Relaxed structures: amorphous Sb20Ge10Te48Se22

A learned potential made each cell by melting and quenching, and DFT then relaxed it at 0 K.

A cell of the glass, with its volume free (10 Ge, 20 Sb, 22 Se and 48 Te atoms), relaxed in r2SCAN+rVV10:
100
Lattice="14.9974 0 0 0 14.9974 0 0 0 14.9974" pbc="T T T"
Te 6.86 9.946 0.09
Sb 5.657 7.359 0.216
Te 0.494 1.177 0.261
Te 11.83 4.297 0.343
Te 2.535 12.463 0.291
Te 11.629 14.59 0.47
Ge 11.245 12.027 0.843
Sb 8.799 14.919 0.827
Te 0.084 13.57 0.931
Te 4.372 1.676 1.047
Sb 13.417 6.563 0.998
Se 11.405 8.4 1.125
Sb 9.435 5.661 1.241
Te 3.014 7.994 1.244
Se 14.955 9.966 1.338
Se 7.774 3.649 1.63
Ge 12.662 10.293 1.996
Te 1.174 4.75 2.148
Te 9.137 12.108 2.451
Te 5.702 14.743 2.51
Ge 0.514 2.229 2.656
Te 7.048 7.437 2.852
Sb 3.369 13.098 2.98
Te 13.054 1.867 3.369
Ge 6.698 4.908 3.361
Ge 3.37 9.345 3.387
Te 5.274 11.074 3.531
Te 9.584 1.155 3.626
Te 1.025 10.546 3.634
Se 4.52 4.156 3.755
Te 13.149 6.099 3.8
Sb 11.024 13.755 4.075
Se 2.062 1.505 4.357
Te 10.382 4.924 4.444
Sb 10.939 7.91 4.533
Te 12.476 10.575 4.535
Sb 1.033 7.261 5.092
Se 14.416 13.932 5.235
Se 7.903 4.448 5.347
Sb 7.186 1.359 5.376
Se 3.438 8.236 5.52
Ge 0.36 0.995 6.001
Te 13.398 2.721 6.026
Se 6.867 13.758 5.979
Sb 4.459 5.093 6.321
Te 1.654 4.874 6.439
Te 3.033 13.214 6.533
Te 8.887 9.698 6.596
Se 10.666 13.212 6.59
Sb 0.442 12.076 6.736
Sb 6.881 7.629 6.778
Te 12.138 6.992 7.013
Te 4.729 2.388 7.183
Te 14.396 8.621 7.183
Se 8.739 1.55 7.495
Ge 8.667 14.183 7.463
Te 4.437 11.322 8.042
Se 1.397 1.162 8.143
Te 8.204 5.823 8.431
Se 5.52 8.454 8.841
Sb 10.188 8.472 8.799
Se 14.532 12.867 9.032
Te 14.243 3.909 9.064
Te 2.293 9.866 9.143
Te 11.871 10.77 9.063
Te 11.514 4.163 9.273
Sb 14.114 1.115 9.631
Te 3.845 5.755 9.592
Se 8.607 13.099 9.566
Ge 5.076 2.362 9.768
Sb 1.886 13.693 9.892
Te 14.995 7.694 10.232
Te 5.05 14.845 10.179
Sb 6.381 6.627 10.631
Te 7.351 3.35 10.732
Se 3.297 3.549 10.816
Te 10.953 14.979 10.754
Ge 13.086 9.401 10.891
Se 8.09 9.48 11.234
Sb 8.235 0.107 11.442
Se 0.736 0.317 11.562
Te 1.91 11.088 11.648
Se 11.529 7.774 11.767
Se 5.118 11.949 11.881
Te 11.58 4.304 12.055
Te 12.461 1.679 12.389
Se 4.557 8.147 12.45
Ge 6.111 9.871 12.59
Te 14.134 11.034 12.643
Te 0.361 4.658 13.068
Te 0.259 7.418 13.077
Te 4.651 0.758 13.204
Sb 9.655 8.876 13.276
Te 11.096 11.405 13.283
Te 8.275 5.915 13.545
Te 8.245 13.016 13.489
Sb 6.807 3.33 13.561
Se 8.996 1.936 13.843
Sb 5.454 13.199 14.149
Te 2.549 4.405 14.747

A cell of the glass, with its volume free (10 Ge, 20 Sb, 22 Se and 48 Te atoms), relaxed in r2SCAN+rVV10:
100
Lattice="15.1454 0 0 0 15.1454 0 0 0 15.1454" pbc="T T T"
Ge 11.1 9.03 0.012
Ge 14.228 13.347 0.198
Te 6.229 0.856 0.559
Ge 2.326 5.942 0.681
Te 3.17 13.16 0.935
Te 2.886 3.488 1.282
Te 14.973 6.491 1.27
Se 14.893 11.289 1.284
Te 15.128 0.19 1.717
Se 3.832 7.185 2.063
Te 2.421 9.301 2.229
Te 12.342 9.388 2.275
Sb 4.863 11.059 2.27
Se 6.808 12.984 2.477
Te 7.952 3.35 2.681
Te 10.096 0.244 2.914
Te 7.159 6.11 2.916
Sb 8.753 10.477 3.01
Se 6.563 9.091 3.12
Te 11.384 12.929 3.159
Sb 1.484 13.358 3.221
Te 12.132 2.22 3.379
Te 10.216 8.038 3.392
Se 14.481 4.073 3.783
Se 3.23 0.029 4.097
Ge 0.889 2.044 4.097
Te 6.469 2.052 4.611
Se 3.739 11.478 4.683
Te 10.44 3.797 4.937
Sb 5.144 5.641 4.905
Sb 7.195 13.746 4.894
Te 0.558 7.327 5.04
Se 4.543 8.168 5.37
Ge 4.485 13.59 5.474
Se 12.851 10.571 5.571
Te 8.433 11.268 5.83
Te 2.475 3.306 6.007
Sb 11.217 12.625 6.027
Te 14.28 13.417 6.025
Te 14.331 1.092 6.147
Sb 15.082 4.829 6.227
Ge 2.508 7.917 6.614
Sb 8.041 2.368 7.049
Te 11.869 4.797 7.172
Te 6.926 5.557 7.157
Te 9.606 0.108 7.609
Se 5.529 1.575 7.581
Se 1.997 10.039 7.562
Te 10.074 8.425 7.672
Sb 12.677 9.417 7.924
Te 3.628 13.228 7.94
Sb 1.467 1.351 7.962
Se 5.88 9.444 8.015
Te 2.961 6.268 8.592
Ge 5.515 7.162 8.631
Sb 14.814 12.518 8.813
Te 7.619 12.802 8.892
Te 12.538 2.772 8.959
Te 12.113 11.828 9.369
Te 0.013 3.326 9.514
Sb 5.174 15.022 9.522
Se 14.712 14.873 9.931
Te 14.903 6.842 10.023
Sb 2.907 9.473 9.965
Te 7.916 3.051 10.278
Sb 6.841 10.381 10.26
Se 3.219 1.598 10.366
Te 9.467 9.325 10.385
Te 9.833 5.021 10.708
Sb 5.428 4.371 10.808
Te 12.239 7.249 10.792
Te 9.242 14.384 10.77
Se 6.193 6.874 10.881
Te 0.294 9.424 11.01
Te 3.083 12.041 11.151
Sb 1.59 14.921 11.752
Te 11.459 1.103 12.14
Te 1.782 4.766 12.366
Sb 5.881 12.39 12.611
Ge 10.918 3.606 12.654
Ge 9.413 10.519 12.935
Se 0.537 1.587 13.23
Se 13.168 4.212 13.166
Ge 12.756 6.545 13.276
Se 11.851 10.291 13.298
Se 0.161 12.781 13.258
Te 8.694 13.136 13.34
Te 4.948 15.045 13.441
Sb 7.672 2.047 13.534
Te 3.209 6.798 13.526
Te 5.831 4.237 13.59
Sb 3.006 2.601 13.725
Te 14.719 8.006 14.139
Te 5.446 10.405 14.452
Se 9.491 3.668 14.593
Se 10.869 6.71 14.663
Sb 1.768 11.079 14.678
Te 11.69 13.219 14.686
Te 10.969 0.71 15.06
Se 8.782 9.612 15.135

A cell of the glass, with its volume free (10 Ge, 20 Sb, 22 Se and 48 Te atoms), relaxed in r2SCAN+rVV10:
100
Lattice="14.9956 0 0 0 14.9956 0 0 0 14.9956" pbc="T T T"
Se 13.563 1.133 0.217
Se 11.277 9.875 0.207
Ge 12.643 7.895 0.392
Se 2.232 1.568 0.649
Sb 5.871 14.788 0.556
Ge 10.874 6.209 0.743
Te 5.151 6.165 0.844
Sb 10.292 1.486 0.89
Se 0.2 4.739 1.36
Te 2.695 7.303 1.502
Ge 0.174 2.304 1.592
Te 7.786 2.602 1.62
Te 6.967 9.028 1.619
Te 2.757 12.497 1.857
Te 8.349 11.441 2.052
Te 14.407 8.181 2.333
Se 10.237 14.174 2.301
Te 14.272 10.896 2.539
Te 6.475 13.323 2.922
Sb 2.969 0.755 3.057
Te 11.861 2.507 3.136
Te 10.07 5.99 3.216
Se 4.521 2.819 3.384
Sb 12.553 14.792 3.476
Te 3.117 10.435 3.719
Te 5.829 5.91 3.947
Sb 7.906 7.821 3.984
Te 11.792 10.846 4.033
Te 0.422 1.602 4.291
Sb 1.811 4.693 4.602
Te 5.644 10.503 4.787
Sb 8.943 14.117 5.035
Te 8.311 2.132 5.289
Sb 12.383 8.361 5.305
Se 14.362 5.299 5.435
Se 2.522 7.057 5.593
Te 9.09 11.148 5.581
Te 4.037 14.49 5.687
Sb 5.179 2.434 5.984
Te 11.634 14.372 6.116
Te 0.06 12.935 6.463
Se 14.557 9.148 6.576
Te 6.009 5.34 6.766
Ge 0.469 6.95 6.788
Sb 1.591 0.437 6.877
Sb 11.61 2.474 6.85
Te 2.643 3.45 7.044
Te 8.866 5.416 7.108
Ge 5.194 11.049 7.356
Se 3.035 10.049 7.542
Te 10.681 8.505 7.617
Ge 8.121 1.268 7.722
Se 8.213 13.889 7.685
Te 12.01 5.29 7.901
Te 10.58 11.247 7.93
Se 6.76 9.353 8.215
Ge 1.639 11.864 8.174
Te 13.991 1.983 8.359
Sb 5.268 13.646 8.453
Se 10.092 1.933 8.979
Se 3.715 6.838 8.992
Te 6.045 1.922 9.097
Te 0.243 5.978 9.251
Se 2.774 13.468 9.495
Te 13.593 14.463 9.492
Sb 8.682 4.298 9.757
Ge 5.474 8.242 9.841
Te 0.13 10.346 9.763
Te 2.269 2.571 10.321
Te 11.251 5.194 10.547
Sb 1.909 7.821 10.711
Sb 8.419 11.163 10.726
Sb 4.492 4.684 10.94
Te 11.004 8.981 11.113
Sb 12.205 11.601 11.133
Se 4.273 9.761 11.229
Te 6.127 12.969 11.199
Te 6.943 6.658 11.319
Se 10.08 12.948 11.692
Te 12.425 0.447 11.818
Te 7.594 0.51 11.848
Te 3.674 0.888 12.004
Te 1.06 11.701 12.051
Se 0.093 3.576 12.549
Se 9.045 2.777 12.588
Se 3.037 6.116 12.601
Sb 14.924 0.983 12.998
Te 13.847 7.105 13.232
Sb 4.793 8.123 13.339
Te 7.619 10.272 13.334
Te 4.668 3.082 13.517
Ge 9.854 8.97 13.483
Te 13.721 11.204 13.529
Se 9.18 6.772 14.149
Sb 7.424 3.979 14.161
Te 8.259 14.129 14.202
Ge 13.919 4.709 14.309
Te 2.348 9.202 14.466
Te 4.395 12.437 14.633
Se 11.571 4.154 14.726

A cell of the glass, with its volume free (10 Ge, 20 Sb, 22 Se and 48 Te atoms), relaxed in r2SCAN+rVV10:
100
Lattice="15.0687 0 0 0 15.0687 0 0 0 15.0687" pbc="T T T"
Te 11.901 14.029 0.208
Se 4.34 7.485 0.498
Te 15.033 10.036 0.469
Se 6.136 3.856 0.638
Te 11.78 6.782 0.633
Te 7.71 8.94 1.145
Te 9.801 2.997 1.547
Te 0.101 4.168 1.626
Te 8.175 0.715 1.83
Sb 5.465 1.599 1.829
Sb 4.202 5.259 1.767
Sb 8.29 5.832 1.793
Ge 10.014 10.098 1.781
Te 2.08 0.359 1.92
Se 5.844 13.271 2.438
Te 1.746 10.455 2.531
Se 9.595 12.309 2.589
Te 12.622 5.088 2.846
Ge 0.787 2.221 3.183
Sb 14.726 13.586 3.232
Te 11.452 8.754 3.444
Ge 7.456 11.946 3.549
Te 6.163 6.024 3.666
Te 0.685 6.711 3.85
Te 6.788 9.438 3.796
Te 13.719 1.018 4.135
Te 10.103 6.307 4.244
Te 5.067 2.204 4.618
Se 1.926 14.066 4.591
Te 0.311 9.343 4.657
Ge 2.568 2.98 4.868
Te 13.073 12.126 5.072
Sb 4.949 13.667 5.089
Te 10.24 3.191 5.172
Te 2.905 5.662 5.268
Te 3.885 10.922 5.293
Te 13.958 4.245 5.736
Te 8.707 0.928 5.751
Te 7.554 12.805 6.013
Ge 12.883 6.857 6.418
Te 1.882 12.499 6.795
Se 7.079 4.856 6.891
Sb 12.24 14.173 6.867
Te 2.218 2.07 7.261
Sb 8.146 7.196 7.279
Se 5.684 7.968 7.289
Sb 11.957 3.233 7.469
Sb 1.281 4.662 7.894
Te 0.055 7.704 7.906
Sb 5.549 10.507 7.856
Te 11.355 9.002 7.958
Te 14.797 14.822 8.036
Se 11.422 5.701 8.084
Te 3.953 13.823 8.068
Ge 8.001 1.259 8.26
Se 5.72 1.91 8.499
Sb 13.481 10.944 8.742
Se 11.401 12.55 8.664
Te 3.037 9.808 9.05
Se 8.16 14.096 9.124
Sb 6.741 4.241 9.412
Se 9.152 2.87 9.532
Te 3.564 5.368 9.681
Se 8.582 6.695 9.863
Se 7.554 10.46 9.893
Te 14.537 4.052 10.12
Te 15.065 13.205 10.241
Te 14.546 6.825 10.466
Sb 11.745 7.94 10.495
Te 2.422 1.258 10.882
Se 11.507 0.693 10.957
Ge 7.6 8.489 11.136
Ge 9.44 14.565 11.069
Se 13.231 10.047 11.181
Ge 4.14 9.738 11.344
Sb 5.415 0.567 11.396
Ge 3.339 3.618 11.585
Se 10.069 12.382 11.826
Se 5.442 7.825 11.919
Te 5.426 12.007 11.933
Se 5.597 3.007 12.234
Sb 12.821 13.895 12.208
Te 14.232 1.305 12.806
Se 2.326 9.95 12.821
Te 8.008 0.412 12.988
Te 9.208 8.087 13.313
Te 12.244 5.09 13.532
Te 7.974 5.588 13.487
Sb 2.672 7.113 13.552
Sb 9.997 3.371 13.687
Se 1.221 13.337 13.652
Te 2.074 4.271 13.782
Sb 1.977 0.719 13.858
Se 6.795 11.082 13.865
Sb 3.52 12.122 14.148
Te 4.777 14.853 14.163
Sb 9.157 12.758 14.266
Te 11.234 10.639 14.642
Te 0.142 7.371 14.837
Te 12.485 1.655 14.995

A cell of the glass, with its volume free (10 Ge, 20 Sb, 22 Se and 48 Te atoms), relaxed in r2SCAN+rVV10:
100
Lattice="14.991 0 0 0 14.991 0 0 0 14.991" pbc="T T T"
Te 5.797 2.445 0.029
Te 2.088 7.857 0.007
Se 6.058 12.676 0.266
Sb 12.545 11.636 0.39
Te 10.246 13.379 0.588
Te 3.502 0.111 0.672
Se 11.578 6.143 0.683
Ge 9.468 2.777 0.981
Te 7.771 0.789 1.209
Ge 13.071 7.954 1.259
Te 1.892 12.948 1.42
Se 11.563 2.398 2.078
Se 4.074 9.544 2.078
Te 8.391 4.845 2.245
Sb 5.783 7.576 2.244
Se 11.644 9.631 2.208
Ge 5.662 11.376 2.255
Ge 5.933 3.666 2.39
Te 8.053 10.15 2.368
Se 14.544 4.574 2.456
Ge 12.212 4.691 2.468
Te 3.924 5.391 2.696
Te 14.919 7.133 2.987
Te 13.162 13.559 3.199
Te 1.396 1.561 3.34
Te 0.697 10.227 3.549
Ge 8.758 12.763 3.97
Sb 0.942 13.83 3.971
Te 4.954 13.119 4.12
Te 5.566 2.097 4.477
Sb 13.041 10.979 4.477
Te 11.574 5.541 4.905
Te 9.607 7.453 4.907
Te 7.183 5.923 5.322
Sb 9.963 2.684 5.376
Ge 6.856 11.839 5.394
Se 6.455 9.424 5.47
Te 13.625 1.573 5.581
Te 4.312 4.457 5.615
Se 10.307 11.596 5.579
Te 8.603 0.102 5.809
Sb 1.159 2.813 5.863
Te 2.841 7.289 6.056
Sb 1.023 9.87 6.459
Sb 11.126 13.946 6.555
Te 13.056 8.311 6.729
Ge 4.472 9.18 6.83
Se 3.253 11.201 6.789
Te 4.614 0.211 6.961
Te 14.294 12.215 7.028
Te 8.309 4.185 7.118
Te 1.886 0.459 7.295
Te 11.73 2.201 7.571
Te 14.526 5.736 7.64
Te 6.721 12.435 7.925
Sb 10.73 6.353 8.437
Te 4.845 4.176 8.491
Sb 9.18 11.179 8.632
Te 8.251 7.678 8.814
Sb 13.028 10.138 8.885
Se 10.598 13.329 9.005
Sb 3.312 6.421 9.103
Se 4.949 8.53 9.089
Se 0.974 3.96 9.238
Te 0.658 9.419 9.815
Sb 5.75 0.012 9.852
Te 8.074 1.667 9.91
Se 2.999 13.062 9.887
Te 0.048 1.676 9.989
Te 13.899 5.998 10.341
Se 10.126 4.649 10.374
Se 12.007 7.775 10.355
Ge 1.26 11.756 10.834
Te 13.984 13.124 10.856
Ge 8.456 6.251 10.968
Se 4.066 1.558 11.137
Sb 5.968 11.315 11.057
Se 8.568 11.287 11.219
Te 6.351 4.627 11.492
Se 11.222 0.002 11.632
Se 4.297 6.174 11.704
Sb 3.267 14.35 12.304
Te 13.993 2.743 12.422
Se 5.948 13.678 12.374
Sb 8.869 0.775 12.456
Sb 3.085 8.961 12.535
Te 5.819 9.408 13.089
Te 11.643 10.159 13.138
Se 2.008 11.339 13.084
Te 9.158 7.437 13.161
Te 2.808 3.799 13.274
Te 10.019 3.241 13.427
Te 14.363 13.606 13.58
Te 0.848 5.751 13.735
Sb 12.432 0.771 13.776
Te 14.035 8.959 13.975
Te 1.381 1.566 14.226
Sb 7.533 5.316 14.215
Se 5.36 6.626 14.822
Sb 8.313 11.406 14.785

A cell of the glass, with its volume free (10 Ge, 20 Sb, 22 Se and 48 Te atoms), relaxed in r2SCAN+rVV10:
100
Lattice="15.0141 0 0 0 15.0141 0 0 0 15.0141" pbc="T T T"
Se 14.444 7.892 0.13
Ge 2.327 2.965 0.222
Te 3.746 7.881 0.21
Te 6.032 0.448 0.863
Se 10.46 1.258 0.865
Se 10.653 8.273 0.874
Ge 12.596 0.185 0.993
Se 8.494 5.361 0.999
Se 13.936 2.109 1.42
Te 1.895 0.736 1.548
Ge 11.786 3.198 1.473
Te 10.925 12.142 1.605
Te 1.413 4.933 1.67
Te 6.772 9.041 2.146
Ge 8.818 7.432 2.182
Sb 14.076 9.632 2.464
Te 6.867 13.399 2.531
Se 12.8 13.48 2.649
Sb 4.607 4.895 2.765
Te 3.601 10.706 2.853
Te 1.635 8.787 3.332
Se 13.473 7.281 3.427
Te 11.227 4.233 3.777
Te 1.278 13.273 3.82
Se 3.499 2.89 3.968
Se 6.921 4.123 3.965
Sb 9.116 1.594 4.222
Ge 7.643 9.436 4.561
Te 4.177 6.922 4.783
Te 9.052 7.189 4.764
Sb 13.518 2.744 4.891
Te 6.952 14.773 4.953
Te 9.235 11.52 5.124
Sb 3.752 12.632 5.068
Te 13.508 10.701 5.18
Se 11.097 0.135 5.296
Sb 5.469 2.776 5.627
Te 0.493 4.796 5.606
Te 0.612 0.166 5.766
Sb 14.602 7.738 5.759
Sb 11.117 9.429 6.185
Te 5.739 10.157 6.178
Se 8.934 2.848 6.522
Te 2.206 10.977 6.8
Te 3.319 0.279 6.851
Te 4.283 5.224 6.975
Ge 10.795 1.471 7.235
Te 12.255 6.717 7.296
Se 12.755 2.848 7.352
Sb 7.869 11.323 7.681
Te 13.345 12.905 7.674
Te 6.471 6.984 7.775
Sb 14.926 5.07 8.498
Te 5.934 14.55 8.491
Te 1.659 7.31 8.616
Te 8.827 8.801 8.607
Te 11.422 11.014 8.57
Sb 1.963 13.543 8.949
Te 14.787 9.349 8.982
Te 3.764 11.29 9.094
Te 1.94 3.153 9.186
Sb 7.558 1.666 9.313
Se 5.492 3.485 9.416
Se 9.245 4.875 9.382
Te 10.421 0.473 9.584
Te 14.912 1.158 9.881
Sb 12.486 7.979 9.857
Sb 6.861 5.563 10.18
Te 12.968 13.778 10.316
Te 3.559 0.12 10.806
Te 12.414 3.487 11.067
Te 0.391 12.505 11.311
Te 9.033 10.962 11.401
Te 13.819 5.871 11.487
Se 3.509 5.993 11.536
Ge 9.988 4.389 11.581
Se 5.722 8.698 11.708
Sb 3.521 3.337 11.787
Te 7.311 1.134 12.115
Se 1.332 8.732 12.16
Sb 1.098 0.156 12.33
Te 5.117 12.946 12.319
Se 9.892 6.637 12.473
Te 12.498 10.21 12.76
Se 8.141 3.467 12.86
Te 9.477 13.167 12.987
Se 1.18 3.132 13.11
Sb 5.383 6.475 13.253
Sb 7.638 9.375 13.309
Sb 3.535 10.276 13.343
Ge 14.911 9.792 13.731
Se 13.279 14.093 14.001
Sb 1.461 6.529 14.135
Ge 11.678 12.317 14.092
Te 6.137 11.457 14.526
Te 4.836 3.493 14.588
Se 12.211 4.759 14.759
Ge 10.345 6.201 14.759
Te 3.688 14.413 14.849
Te 1.384 11.526 14.969
